Relaxed structures from a DFT study of these cases:
- (cyclopentadienyl)tris(dimethylamido)hafnium adsorbed on a full inhibitor layer of pivalic acid (bound by tBuCOOH + OH* → C5H9O2* + H2O; 2.8 per nm²) on amorphous SiO2 with 4.1 OH per nm²
- the reaction O-H* + HfCp(NMe2)3 → O-Hf(C5H5)(NMe2)2* + HNMe2 (HfCp(NMe2)3 = (cyclopentadienyl)tris(dimethylamido)hafnium) at a full inhibitor layer of pivalic acid (bound by tBuCOOH + OH* → C5H9O2* + H2O; 2.8 per nm²) on amorphous SiO2 with 4.1 OH per nm²
- the reaction [C5H9O2]* + HfCp(NMe2)3 → NMe2* + [C5H9O2]Hf(C5H5)(NMe2)2 (HfCp(NMe2)3 = (cyclopentadienyl)tris(dimethylamido)hafnium) at a full inhibitor layer of pivalic acid (bound by tBuCOOH + OH* → C5H9O2* + H2O; 2.8 per nm²) on amorphous SiO2 with 4.1 OH per nm²
- (cyclopentadienyl)tris(dimethylamido)hafnium adsorbed on a full inhibitor layer of pivalic acid (bound by tBuCOOH + OH* → C5H9O2* + H2O; 2.8 per nm²), less one molecule per cell, on amorphous SiO2 with 4.1 OH per nm²
- the reaction O-H* + HfCp(NMe2)3 → O-Hf(C5H5)(NMe2)2* + HNMe2 (HfCp(NMe2)3 = (cyclopentadienyl)tris(dimethylamido)hafnium) at a full inhibitor layer of pivalic acid (bound by tBuCOOH + OH* → C5H9O2* + H2O; 2.8 per nm²), less one molecule per cell, on amorphous SiO2 with 4.1 OH per nm²
- the reaction [C5H9O2]* + HfCp(NMe2)3 → NMe2* + [C5H9O2]Hf(C5H5)(NMe2)2 (HfCp(NMe2)3 = (cyclopentadienyl)tris(dimethylamido)hafnium) at a full inhibitor layer of pivalic acid (bound by tBuCOOH + OH* → C5H9O2* + H2O; 2.8 per nm²), less one molecule per cell, on amorphous SiO2 with 4.1 OH per nm²

They can include metastable forms and reference structures, such as a clean host or a free molecule. Learned potentials proposed many of the starting structures, and made any amorphous part.

A slab (C31H67HfN3O64Si29), relaxed in r2SCAN+rVV10 with the first 34 atoms held:
195
Lattice="12.0481 0 0 -0.1842 12.0409 0 0 0 30" pbc="T T F"
H 6.495 8.504 6
H 1.397 2.37 6.221
H 5.891 4.253 6.189
H 11.44 11.547 6.236
O 0.269 11.591 6.618
O 0.771 2.226 6.933
O 8.161 3.645 7.092
H 10.633 4.226 7.212
Si 6.606 3.958 7.436
Si 6.571 8.685 7.449
Si 0.771 0.764 7.654
O 7.192 10.182 7.744
H 2.94 4.14 7.884
Si 9.444 3.98 8.027
O 5.941 2.668 8.148
O 7.549 7.546 8.092
O 5.076 8.57 8.086
O 2.237 0.405 8.21
O 6.488 5.182 8.481
O 9.145 0.083 8.704
O 11.695 0.874 8.784
O 9.067 5.368 8.81
O 3.884 10.753 8.875
O 9.703 2.679 8.951
Si 7.654 6.183 8.968
Si 7.948 10.878 9.001
Si 3.326 0.06 9.346
Si 10.2 1.178 9.301
Si 4.285 9.267 9.312
O 8.806 9.659 9.647
O 2.968 8.441 9.835
O 6.863 11.426 10.101
O 5.329 9.28 10.562
O 2.308 11.819 10.685
Si 3.009 4.308 9.324
O 3.028 5.901 9.477
O 4.472 1.163 9.659
Si 5.354 2.518 9.663
O 4.368 3.744 9.987
O 1.78 3.615 10.12
O 7.289 6.479 10.505
Si 2.837 7.031 10.584
O 6.507 2.649 10.809
O 10.327 1.109 10.903
Si 9.248 9.466 11.185
O 1.381 6.776 11.27
O 10.738 9.994 11.395
O 11.714 3.318 11.517
Si 1.286 3.335 11.638
O 4.113 7.071 11.601
O 9.041 7.955 11.711
O 9.013 3.168 11.763
Si 7.121 11.426 11.769
Si 10.448 2.394 11.893
Si 7.683 7.097 11.93
Si 4.977 8.426 11.932
Si 7.582 2.427 11.996
Si 1.996 0.33 12.11
O 7.887 0.853 12.053
O 8.275 10.364 12.081
O 1.96 1.96 12.188
O 0.298 11.876 12.222
O 6.42 7.952 12.519
O 1.711 4.581 12.616
Si 1.169 6.109 12.745
Si 11.46 10.638 12.687
O 4.018 9.299 12.885
O 8.023 5.907 12.959
O 6.098 11.118 13.006
O 0.307 9.398 13.198
O 2.761 11.656 13.196
O 10.776 1.845 13.368
H 5.046 5.955 13.36
O 11.733 6.053 13.43
O 7.098 2.771 13.519
O 1.92 7.218 13.671
O 10.381 11.243 13.759
Si 3.36 10.353 13.94
H 5.519 4.39 14.033
H 3.827 4.898 14.064
C 4.857 5.244 14.158
Si 1.158 8.54 14.259
Si 10.316 0.687 14.368
Si 8.654 5.623 14.403
O 9.454 4.242 14.47
Si 6 11.196 14.698
O 8.789 0.98 14.772
Si 7.418 1.834 14.82
O 9.667 6.837 14.837
O 2.272 9.53 14.84
Si 11.267 6.58 14.905
O 6.249 0.766 15.008
H 4.142 7.747 14.963
O 4.453 10.825 14.981
O 0.76 12.016 15.074
O 0.049 7.931 15.287
H 9.596 3.896 15.392
O 7.38 5.538 15.448
C 5.015 5.87 15.553
C 6.409 6.417 15.685
H 3.021 6.602 15.704
C 4.028 7.004 15.748
O 6.892 10.346 15.709
O 11.108 0.91 15.813
C 0.331 0.505 15.973
O 1.503 4.794 16.007
O 6.687 7.574 15.981
H 8.939 8.731 16.009
H 10.629 10.345 16.081
H 8.985 11.061 16.108
O 7.428 2.763 16.174
O 11.484 5.606 16.217
H 2.854 1.03 16.385
H 5.53 3.953 16.421
H 3.8 4.322 16.367
C 4.79 4.735 16.56
H 1.993 2.534 16.721
C 0.634 5.209 16.732
H 4.165 7.518 16.696
C 9.707 10.464 16.654
O 9.412 3.447 16.946
N 9.108 9.151 16.923
C 2.216 1.539 17.107
C 8.307 2.99 17.169
H 1.631 10.808 17.194
H 3.755 11.503 17.21
C 0.925 0.738 17.344
H 11.094 8.549 17.274
H 9.895 7.254 17.374
H 5.465 11.84 17.397
H 7.454 0.589 17.592
H 4.836 5.077 17.592
C 10.091 8.294 17.609
Hf 6.784 9.217 17.595
H 9.944 10.966 17.589
H 8.03 6.383 17.747
H 2.879 9.268 17.796
C 4.625 11.303 17.836
H 11.698 2.424 17.863
H 2.236 7.006 17.873
H 0.578 7.608 17.896
N 4.888 9.883 17.938
C 1.068 11.394 17.917
H 2.765 1.644 18.046
H 5.71 2.475 18.054
H 5.396 6.89 18.058
C 0.771 5.444 18.233
H 0.157 10.849 18.176
H 9.059 0.738 18.315
C 12.021 1.47 18.279
H 2.778 4.607 18.292
C 8.01 1.007 18.429
C 1.264 6.897 18.351
H 11.128 0.873 18.468
C 7.842 2.531 18.526
C 3.727 9.23 18.491
H 10.726 5.926 18.613
C 7.557 6.785 18.63
H 3.92 8.188 18.726
H 10.025 8.409 18.687
C 6.381 2.867 18.819
C 1.842 4.541 18.84
C 6.171 7.136 18.766
H 1.667 11.504 18.822
H 4.436 11.744 18.83
H 1.524 3.503 18.859
H 6.238 3.945 18.912
H 11.134 4.243 18.879
C 11.503 5.26 18.978
H 0.461 1.644 19.24
H 9.54 10.196 19.204
H 7.631 0.554 19.34
N 7.421 10.143 19.344
H 1.371 7.147 19.409
H 3.398 9.718 19.426
H 9.769 2.769 19.495
C 8.734 3.078 19.633
H 8.688 4.168 19.676
H 6.113 2.406 19.772
H 2.023 4.859 19.869
C 8.129 6.838 19.908
C 8.741 10.264 19.932
H 11.663 5.466 20.039
H 9.169 6.658 20.144
C 5.935 7.364 20.149
H 5.463 10.322 20.136
C 6.497 10.483 20.422
H 8.856 11.231 20.446
H 8.386 2.685 20.59
H 4.995 7.67 20.587
H 8.907 9.481 20.689
H 6.618 11.533 20.741
C 7.13 7.179 20.837
H 6.702 9.866 21.306
H 7.28 7.328 21.898

A slab (C29H60HfN2O64Si29), relaxed in r2SCAN+rVV10 with the first 34 atoms held:
185
Lattice="12.0481 0 0 -0.1842 12.0409 0 0 0 30" pbc="T T F"
H 6.495 8.504 6
H 1.397 2.37 6.221
H 5.891 4.253 6.189
H 11.44 11.547 6.235
O 0.269 11.591 6.618
O 0.771 2.226 6.933
O 8.161 3.645 7.092
H 10.633 4.226 7.212
Si 6.606 3.958 7.436
Si 6.571 8.685 7.449
Si 0.771 0.764 7.654
O 7.192 10.182 7.744
H 2.94 4.14 7.884
Si 9.444 3.98 8.027
O 5.941 2.668 8.148
O 7.549 7.546 8.092
O 5.076 8.57 8.086
O 2.237 0.405 8.21
O 6.488 5.182 8.481
O 9.145 0.083 8.704
O 11.695 0.874 8.784
O 9.067 5.368 8.81
O 3.884 10.753 8.875
O 9.703 2.679 8.951
Si 7.654 6.183 8.968
Si 7.948 10.878 9.001
Si 3.326 0.06 9.346
Si 10.2 1.178 9.301
Si 4.285 9.267 9.312
O 8.806 9.659 9.647
O 2.968 8.441 9.835
O 6.863 11.426 10.101
O 5.329 9.28 10.562
O 2.308 11.819 10.685
Si 3.003 4.3 9.331
O 2.988 5.894 9.485
O 4.471 1.166 9.659
Si 5.359 2.519 9.67
O 4.376 3.752 9.985
O 1.792 3.591 10.145
O 7.288 6.476 10.503
Si 2.831 7.031 10.591
O 6.505 2.632 10.834
O 10.321 1.095 10.903
Si 9.223 9.473 11.202
O 1.393 6.79 11.317
O 10.707 10.003 11.441
O 11.719 3.283 11.546
O 4.125 7.054 11.583
Si 1.29 3.316 11.663
O 9.03 7.957 11.716
Si 7.105 11.444 11.736
O 9.021 3.155 11.776
Si 10.446 2.363 11.913
Si 7.684 7.084 11.931
Si 4.981 8.411 11.927
Si 7.587 2.425 12.026
Si 1.996 0.306 12.12
O 7.895 0.847 12.096
O 8.221 10.355 12.09
O 1.963 1.939 12.218
O 0.297 11.853 12.245
O 6.416 7.93 12.52
O 1.701 4.571 12.638
Si 11.453 10.623 12.734
Si 1.171 6.105 12.784
O 5.951 11.169 12.84
O 8.038 5.878 12.938
O 4.012 9.251 12.904
O 0.317 9.377 13.21
O 2.772 11.621 13.193
O 10.754 1.798 13.386
H 4.696 5.994 13.484
O 11.727 6.062 13.454
O 7.136 2.782 13.561
O 1.922 7.194 13.738
O 10.375 11.214 13.82
Si 3.358 10.318 13.949
H 5.321 4.45 14.088
C 4.65 5.281 14.303
Si 1.148 8.528 14.297
Si 10.325 0.66 14.429
H 3.631 4.898 14.366
Si 8.65 5.593 14.39
O 9.437 4.206 14.502
Si 5.982 11.205 14.51
O 9.641 6.808 14.85
O 6.256 0.738 14.915
O 8.823 0.999 14.889
Si 7.431 1.818 14.854
Si 11.243 6.592 14.928
O 2.279 9.51 14.867
O 4.485 10.79 14.975
O 0.783 11.885 15.032
H 4.167 7.872 15.208
O 0.018 7.945 15.317
O 7.037 10.29 15.263
H 9.536 3.877 15.435
O 7.317 5.48 15.383
C 6.407 6.416 15.582
C 4.99 5.926 15.66
O 6.738 7.599 15.657
O 11.211 0.897 15.82
C 0.444 0.486 15.911
H 9.53 9.433 15.874
H 3.046 6.745 15.975
C 4.073 7.097 15.964
H 3.063 0.984 16.088
O 1.554 4.938 16.075
H 2.214 2.535 16.225
O 11.48 5.611 16.229
O 7.294 2.644 16.278
H 5.533 4.005 16.504
H 10.556 10.671 16.572
C 2.455 1.606 16.746
H 3.837 4.464 16.696
C 4.862 4.83 16.717
C 0.652 5.335 16.769
C 9.909 9.825 16.83
H 4.299 7.546 16.932
O 9.235 3.498 17
Hf 7.176 9.284 17.052
C 1.178 0.865 17.179
C 8.125 3.066 17.246
H 8.649 6.645 17.19
H 1.932 10.949 17.199
H 10.541 9.047 17.279
H 4.523 11.806 17.447
H 6.279 11.965 17.4
H 3.044 1.854 17.633
H 0.011 2.643 17.574
H 5.074 5.208 17.717
N 8.833 10.217 17.719
H 1.65 7.595 17.822
C 1.371 11.591 17.878
H 5.698 2.057 18.031
H 6.056 6.879 18.017
H -0.111 7.643 17.964
N 5.598 10.071 18.023
C 5.453 11.511 17.952
C 0.333 1.739 18.09
C 8.296 7.117 18.094
H 3.538 9.71 18.246
H 0.482 11.051 18.217
C 0.747 5.646 18.255
H 8.171 0.74 18.379
H 11.485 1.213 18.422
H 2.909 5.586 18.424
C 0.792 7.184 18.361
H 10.649 5.387 18.532
C 6.928 7.285 18.508
H 2.139 4.013 18.629
C 7.639 2.854 18.672
C 6.13 2.665 18.822
H 5.62 3.624 18.841
C 2.039 5.079 18.835
C 4.49 9.502 18.754
H 1.991 11.809 18.75
H 4.588 8.423 18.858
H 9.968 11.548 18.889
H 0.912 2.02 18.972
C 11.581 5.11 19.015
C 9.344 10.65 18.991
H 5.45 11.946 18.961
C 8.377 1.56 19.067
H 9.452 1.736 19.079
H 11.614 4.025 19.096
C 9.101 7.457 19.193
H 10.178 7.472 19.202
H 7.649 4.939 19.319
H 0.888 7.456 19.414
H 9.966 9.865 19.447
C 8.106 3.986 19.586
H 9.186 4.102 19.553
H 8.53 10.864 19.684
H 5.936 2.175 19.778
H 4.424 9.929 19.767
H 2.037 5.225 19.917
C 6.949 7.727 19.855
H 11.58 5.525 20.025
H 8.059 1.258 20.066
C 8.278 7.826 20.267
H 6.083 7.964 20.455
H 7.816 3.744 20.611
H 8.617 8.184 21.229

A slab (C20H44O64Si29), relaxed in r2SCAN+rVV10 with the first 34 atoms held:
157
Lattice="12.0481 0 0 -0.1842 12.0409 0 0 0 27.5" pbc="T T F"
H 6.495 8.504 6
H 1.397 2.37 6.221
H 5.891 4.253 6.189
H 11.44 11.547 6.235
O 0.269 11.591 6.618
O 0.771 2.226 6.933
O 8.161 3.645 7.092
H 10.633 4.226 7.212
Si 6.606 3.958 7.436
Si 6.571 8.685 7.449
Si 0.771 0.764 7.654
O 7.192 10.182 7.743
H 2.94 4.14 7.884
Si 9.444 3.98 8.027
O 5.941 2.668 8.148
O 7.549 7.546 8.092
O 5.076 8.57 8.086
O 2.237 0.405 8.21
O 6.488 5.182 8.481
O 9.145 0.083 8.704
O 11.695 0.874 8.784
O 9.067 5.368 8.81
O 3.884 10.753 8.875
O 9.703 2.679 8.951
Si 7.654 6.183 8.968
Si 7.948 10.878 9
Si 3.326 0.06 9.347
Si 10.2 1.178 9.301
Si 4.285 9.267 9.312
O 8.806 9.659 9.647
O 2.968 8.441 9.835
O 6.863 11.426 10.101
O 5.329 9.28 10.562
O 2.308 11.819 10.685
Si 3.005 4.29 9.33
O 3.018 5.887 9.45
O 4.473 1.161 9.66
Si 5.356 2.515 9.654
O 4.37 3.738 9.993
O 1.792 3.594 10.155
O 7.328 6.444 10.528
Si 2.859 7.017 10.561
O 6.557 2.643 10.742
O 10.331 1.092 10.909
Si 9.195 9.479 11.217
O 1.411 6.781 11.258
O 10.689 9.994 11.475
O 11.741 3.246 11.597
O 4.135 7.025 11.572
Si 1.311 3.299 11.678
O 9.012 7.967 11.745
Si 7.094 11.488 11.713
O 9.053 3.165 11.797
Si 4.977 8.389 11.912
Si 10.458 2.337 11.952
Si 7.594 2.467 11.965
Si 7.68 7.073 11.969
Si 2.002 0.28 12.14
O 7.9 0.885 12.08
O 8.175 10.369 12.089
O 1.984 1.917 12.225
O 0.304 11.83 12.33
O 6.408 7.937 12.509
O 1.715 4.571 12.638
Si 1.184 6.113 12.718
O 5.848 11.292 12.727
Si 11.413 10.613 12.78
O 4.005 9.239 12.875
O 8.008 5.927 13.055
O 2.743 11.588 13.249
O 11.71 6.136 13.297
O 0.265 9.384 13.331
O 10.732 1.778 13.444
O 6.996 2.892 13.418
O 1.941 7.171 13.707
O 10.291 11.225 13.805
Si 3.375 10.272 13.956
Si 1.167 8.485 14.329
Si 10.151 0.651 14.44
Si 5.921 11.385 14.378
Si 8.587 5.693 14.535
Si 7.268 1.977 14.734
O 9.154 4.197 14.663
O 6.075 0.9 14.804
O 8.653 1.154 14.778
Si 11.346 6.497 14.855
O 9.766 6.741 14.935
O 2.329 9.444 14.886
O 4.558 10.731 14.943
O 7.223 10.708 15.017
H 7.267 9.733 15.101
O 7.339 8.084 15.25
H 2.012 3.958 15.319
O 0.103 7.822 15.366
H 9.329 3.881 15.579
O 0.574 11.692 15.613
O 11.888 5.21 15.723
O 7.414 5.918 15.708
O 10.806 0.601 15.949
C 7.064 7.177 16.009
O 7.097 2.844 16.122
H 2.803 5.27 16.2
H 0.172 2.674 16.297
C 2.381 4.269 16.295
C 11.645 11.817 16.305
H 4.379 7.016 16.439
H 10.439 9.429 16.464
H 3.184 3.588 16.586
H 5.173 5.514 16.946
H 5.453 9.251 16.869
C 0.22 5.27 17.033
H 9.287 10.657 17.017
C 7.888 2.869 17.212
O 9.037 3.253 17.16
C 5.012 6.56 17.205
C 0.572 2.86 17.292
C 6.341 7.317 17.329
H 0.809 9.52 17.26
C 10.192 10.107 17.283
H 6.455 0.562 17.445
C 1.27 4.223 17.352
H 1.298 2.075 17.521
C 6.086 8.791 17.629
C 11.363 11.063 17.593
H 7.02 9.353 17.679
H 5.193 2.697 17.753
O 11.788 6.062 17.799
H 11.799 2.803 18.008
C 0.55 10.269 18.006
H 8.098 0.37 18.077
H 1.411 10.926 18.138
H 7.42 5.64 18.216
H 4.479 6.607 18.157
H 9.993 9.501 18.17
C 7.12 0.814 18.272
H 10.345 0.66 18.379
C 7.217 6.69 18.423
C 7.22 2.341 18.466
H 8.176 7.207 18.505
C 5.809 2.917 18.624
H 5.58 8.877 18.593
C 1.827 4.481 18.748
C 10.953 12.03 18.709
H 5.83 3.998 18.773
H 2.305 5.46 18.805
H 0.35 9.755 18.948
H 11.984 0.593 19.039
H 2.57 3.718 18.99
H 6.718 0.369 19.185
H 6.702 6.767 19.383
H 5.341 2.466 19.501
H 1.035 4.452 19.497
H 9.074 2.236 19.596
H 10.593 11.455 19.565
C 8.079 2.671 19.683
H 8.196 3.75 19.8
H 7.603 2.275 20.581

A slab (C31H67HfN3O64Si29), relaxed in r2SCAN+rVV10 with the first 34 atoms held:
195
Lattice="12.0481 0 0 -0.1842 12.0409 0 0 0 30" pbc="T T F"
H 6.495 8.504 6
H 1.397 2.37 6.221
H 5.891 4.253 6.189
H 11.44 11.547 6.236
O 0.269 11.591 6.618
O 0.771 2.226 6.933
O 8.161 3.645 7.092
H 10.633 4.226 7.212
Si 6.606 3.958 7.436
Si 6.571 8.685 7.449
Si 0.771 0.764 7.654
O 7.192 10.182 7.744
H 2.94 4.14 7.884
Si 9.444 3.98 8.027
O 5.941 2.668 8.148
O 7.549 7.546 8.092
O 5.076 8.57 8.086
O 2.237 0.405 8.21
O 6.488 5.182 8.481
O 9.145 0.083 8.704
O 11.695 0.874 8.784
O 9.067 5.368 8.81
O 3.884 10.753 8.875
O 9.703 2.679 8.951
Si 7.654 6.183 8.968
Si 7.948 10.878 9.001
Si 3.326 0.06 9.346
Si 10.2 1.178 9.301
Si 4.285 9.267 9.312
O 8.806 9.659 9.647
O 2.968 8.441 9.835
O 6.863 11.426 10.101
O 5.329 9.28 10.562
O 2.308 11.819 10.685
Si 2.986 4.302 9.334
O 2.964 5.896 9.481
O 4.469 1.167 9.663
Si 5.349 2.526 9.654
O 4.359 3.749 9.985
O 1.775 3.602 10.16
O 7.362 6.445 10.538
Si 2.834 7.03 10.595
O 6.552 2.663 10.742
O 10.334 1.109 10.911
Si 9.218 9.496 11.208
O 1.408 6.802 11.348
O 10.711 10.039 11.41
O 11.758 3.25 11.647
O 4.137 7.025 11.577
Si 1.33 3.322 11.696
O 9.044 7.989 11.749
Si 7.106 11.489 11.706
O 9.053 3.17 11.813
Si 4.992 8.382 11.909
Si 10.462 2.344 11.968
Si 7.586 2.478 11.967
Si 7.719 7.081 11.979
Si 2.024 0.312 12.131
O 7.889 0.895 12.069
O 8.197 10.383 12.082
O 2.044 1.947 12.217
O 0.307 11.923 12.323
O 6.425 7.928 12.506
O 1.76 4.583 12.658
Si 11.444 10.659 12.71
O 5.862 11.266 12.714
Si 1.207 6.116 12.819
O 4.012 9.242 12.859
O 8.088 5.956 13.078
O 0.388 9.458 13.156
O 2.771 11.62 13.24
O 6.97 2.894 13.418
O 10.716 1.773 13.46
O 11.785 6.046 13.517
O 10.278 11.213 13.723
O 1.944 7.22 13.778
Si 3.399 10.288 13.932
Si 1.165 8.59 14.275
Si 10.115 0.613 14.404
Si 5.946 11.367 14.361
H 3.568 3.298 14.621
Si 8.619 5.675 14.571
O 8.624 1.136 14.741
H 1.332 1.94 14.697
Si 7.243 1.966 14.725
O 9.062 4.133 14.696
O 6.056 0.883 14.762
O 2.341 9.506 14.873
O 4.587 10.712 14.927
O 7.252 10.707 15.005
O 9.825 6.627 15.074
Si 11.439 6.575 15.055
H 7.307 9.73 15.093
O 7.43 8.103 15.241
H 0.889 3.539 15.313
O -0.004 8.081 15.264
H 3.421 0.913 15.356
C 1.207 2.535 15.601
H 9.21 3.789 15.604
O 0.351 11.324 15.585
C 3.475 3.576 15.674
H 3.081 4.594 15.719
O 7.398 5.936 15.694
O 10.725 0.485 15.93
C 7.067 7.202 15.974
H 4.472 3.569 16.113
H 4.428 6.922 16.126
H 0.427 2.08 16.204
O 7.039 2.745 16.169
C 11.468 11.607 16.295
C 3.168 1.186 16.378
C 2.533 2.59 16.359
H 10.964 3.951 16.35
N 0.057 5.71 16.354
H 1.715 6.99 16.658
H 10.289 9.204 16.699
H 5.346 9.269 16.713
H 2.476 0.443 16.774
H 4.091 1.168 16.962
C 11.319 4.703 17.045
H 5.115 5.516 16.955
C 4.94 6.587 17.032
H 9.125 10.505 16.997
C 7.857 2.698 17.239
O 9.027 3.003 17.152
C 1.069 6.314 17.215
C 6.251 7.36 17.235
H 0.656 9.464 17.437
C 10.002 9.991 17.398
H 6.23 0.547 17.495
C 5.959 8.833 17.501
H 10.457 5.128 17.579
H 1.702 5.532 17.639
H 6.879 9.416 17.578
C 11.162 10.976 17.639
C 2.305 2.922 17.816
H 11.937 4.18 17.776
H 5.209 2.829 17.895
H 4.275 6.767 17.877
H 0.622 6.879 18.047
C 0.349 10.235 18.143
H 7.824 0.153 18.151
H 7.325 5.726 18.208
H 10.005 0.511 18.274
C 6.909 0.721 18.331
H 1.188 10.92 18.278
C 7.067 6.768 18.395
H 5.415 8.921 18.444
H 9.729 9.53 18.352
C 7.199 2.223 18.516
O 1.399 2.338 18.489
O 3.076 3.716 18.455
H 7.993 7.33 18.543
C 10.91 0.019 18.624
H 11.681 0.783 18.726
C 5.887 2.969 18.729
H 6.041 4.042 18.862
H 0.128 9.764 19.104
H 6.443 0.337 19.242
H 6.485 6.827 19.317
H 9.078 1.937 19.584
H 5.4 2.596 19.63
H 10.529 11.612 19.602
H 3.674 0.381 19.678
C 8.128 2.453 19.702
H 11.419 2.712 19.787
H 8.338 3.517 19.83
H 2.634 5.847 19.775
H 4.386 6.031 19.929
H 10.661 4.288 19.983
H 1.065 0.249 20.257
Hf 2.281 3.143 20.44
C 11.306 3.549 20.477
C 3.461 5.834 20.488
C 3.203 0.784 20.563
H 7.644 2.089 20.612
N 0.542 4.128 20.822
C 1.821 0.708 20.873
N 3.537 4.567 21.2
H 11.814 6.051 21.211
H 3.311 6.671 21.186
H 10.767 3.194 21.371
C 3.837 1.499 21.601
H 5.592 4.795 21.633
H 4.889 1.734 21.661
C 0.349 5.26 21.707
H 1.304 5.678 22.019
C 1.602 1.378 22.095
C 4.629 4.631 22.144
C 2.846 1.884 22.539
H 0.65 1.514 22.584
H 11.84 4.971 22.611
H 4.714 3.719 22.73
H 4.498 5.468 22.845
H 3.006 2.463 23.436

A slab (C17H41NO62Si29), relaxed in r2SCAN+rVV10 with the first 34 atoms held:
150
Lattice="12.0481 0 0 -0.1842 12.0409 0 0 0 30" pbc="T T F"
H 6.495 8.504 6
H 1.397 2.37 6.221
H 5.891 4.253 6.189
H 11.44 11.547 6.235
O 0.269 11.591 6.618
O 0.771 2.226 6.933
O 8.161 3.645 7.092
H 10.633 4.226 7.212
Si 6.606 3.958 7.436
Si 6.571 8.685 7.449
Si 0.771 0.764 7.654
O 7.192 10.182 7.744
H 2.94 4.14 7.884
Si 9.444 3.98 8.027
O 5.941 2.668 8.148
O 7.549 7.546 8.092
O 5.076 8.57 8.086
O 2.237 0.405 8.21
O 6.488 5.182 8.481
O 9.145 0.083 8.704
O 11.695 0.874 8.784
O 9.067 5.368 8.81
O 3.884 10.753 8.875
O 9.703 2.679 8.951
Si 7.654 6.183 8.968
Si 7.948 10.878 9.001
Si 3.326 0.06 9.346
Si 10.2 1.178 9.301
Si 4.285 9.267 9.312
O 8.806 9.659 9.647
O 2.968 8.441 9.835
O 6.863 11.426 10.101
O 5.329 9.28 10.562
O 2.308 11.819 10.685
Si 3 4.296 9.331
O 2.991 5.891 9.472
O 4.472 1.164 9.658
Si 5.353 2.519 9.657
O 4.37 3.746 9.988
O 1.788 3.593 10.15
O 7.327 6.441 10.527
Si 2.847 7.026 10.581
O 6.538 2.64 10.77
O 10.337 1.099 10.905
Si 9.196 9.477 11.215
O 1.411 6.805 11.309
O 10.682 10.004 11.47
O 11.739 3.274 11.597
O 4.135 7.028 11.58
Si 1.312 3.312 11.677
O 9.02 7.964 11.733
Si 7.096 11.479 11.715
O 9.045 3.169 11.776
Si 10.457 2.355 11.932
Si 4.982 8.39 11.917
Si 7.598 2.453 11.973
Si 7.69 7.07 11.966
Si 1.998 0.292 12.132
O 7.913 0.873 12.076
O 8.178 10.364 12.093
O 1.978 1.926 12.216
O 0.304 11.825 12.285
O 6.417 7.936 12.505
O 1.734 4.579 12.638
O 5.857 11.282 12.739
Si 1.189 6.117 12.766
Si 11.438 10.604 12.762
O 4.009 9.226 12.9
O 8.034 5.929 13.049
O 2.757 11.591 13.216
O 0.293 9.369 13.282
O 10.729 1.788 13.414
O 11.73 6.093 13.378
O 7.055 2.84 13.46
O 1.939 7.181 13.761
Si 3.36 10.283 13.948
O 10.377 11.215 13.854
Si 1.142 8.496 14.348
Si 10.243 0.655 14.443
Si 5.925 11.331 14.394
Si 8.631 5.682 14.524
H -0.038 3.738 14.563
O 9.262 4.202 14.624
O 8.726 1.06 14.82
Si 7.348 1.905 14.757
O 6.155 0.835 14.856
Si 11.362 6.481 14.943
O 2.278 9.506 14.891
O 4.528 10.747 14.948
O 9.757 6.768 14.952
O 7.187 10.566 15.019
O 1.015 0.549 15.114
H 7.148 9.597 15.097
H 4.2 5.935 15.153
O 6.972 7.894 15.348
O 0.049 7.893 15.384
H 9.406 3.902 15.548
C 0.15 3.907 15.621
O 7.377 5.727 15.626
H 1.195 3.64 15.832
O 10.988 0.739 15.926
C 6.667 6.837 15.858
H 5.067 4.623 15.975
N 11.938 5.286 15.984
C 0.273 0.542 16.065
O 7.228 2.788 16.135
C 4.56 5.577 16.12
H 4.346 8.31 16.067
H 11.55 3.228 16.186
H 3.689 5.419 16.761
C 5.488 6.609 16.782
H 2.404 11.406 16.949
C 4.747 7.922 17.002
H 2.682 1.106 17.203
C 8.029 2.788 17.214
O 9.126 3.305 17.185
H 7.555 0.144 17.33
H 0.197 10.176 17.251
C 0.041 5.537 17.405
H 5.402 8.686 17.425
C 0.694 0.282 17.499
C 2.216 0.187 17.562
H 5.517 1.599 17.566
H 11.909 6.588 17.634
H 1.061 5.292 17.733
H 3.912 7.759 17.687
C -0.124 10.984 17.912
H 10.835 11.035 17.887
H 11.39 4.927 17.992
H 6.581 5.138 17.956
C 6.023 6.061 18.112
H 9.04 0.546 18.202
C 7.951 0.597 18.24
H 0.679 2.352 18.175
H 11.161 1.549 18.314
C 0.189 1.406 18.411
C 5.941 2.079 18.447
C 7.47 2.054 18.417
H 5.557 3.099 18.502
H 2.527 0.02 18.596
H 6.68 6.784 18.6
H 5.185 5.855 18.782
H 0.191 10.738 18.929
H 7.603 0.009 19.092
H 5.595 1.539 19.331
H 0.419 1.156 19.449
C 8.058 2.646 19.696
H 9.147 2.625 19.674
H 7.741 3.682 19.83
H 7.714 2.069 20.556

A molecule (C14H26HfN2O2), relaxed in r2SCAN+rVV10:
45
C14H26HfN2O2
C 0.973 1.136 -3.552
C 0.235 -0.159 -3.187
C 1.096 -1.369 -3.581
C -1.121 -0.22 -3.882
C 0.067 -0.202 -1.683
O 1.088 -0.06 -0.928
O -1.056 -0.391 -1.135
H 1.135 1.171 -4.631
H 1.938 1.186 -3.049
H 0.388 2.013 -3.267
H 1.262 -1.362 -4.66
H 2.062 -1.337 -3.078
H 0.598 -2.306 -3.322
H -1.749 0.623 -3.594
H -0.979 -0.191 -4.965
H -1.654 -1.135 -3.627
Hf -0.086 -0.259 0.938
C -1.16 -2.52 0.967
C 0.222 -2.762 0.76
C 0.913 -2.361 1.922
C -0.038 -1.856 2.844
C -1.322 -1.969 2.256
H -1.944 -2.687 0.245
H 0.668 -3.159 -0.139
H 1.982 -2.398 2.066
H 0.172 -1.457 3.824
H -2.254 -1.659 2.704
C 1.716 1.986 1.228
N 1.424 0.72 1.885
C 2.382 0.479 2.935
H 1.699 2.819 1.945
H 2.703 1.974 0.746
H 0.976 2.214 0.455
H 3.411 0.45 2.544
H 2.353 1.277 3.692
H 2.189 -0.466 3.44
C -1.503 2.129 2.394
N -1.546 1.109 1.366
C -2.904 0.966 0.873
H -2.184 1.892 3.227
H -0.498 2.228 2.8
H -1.818 3.106 1.998
H -2.97 0.19 0.111
H -3.264 1.902 0.423
H -3.602 0.714 1.688
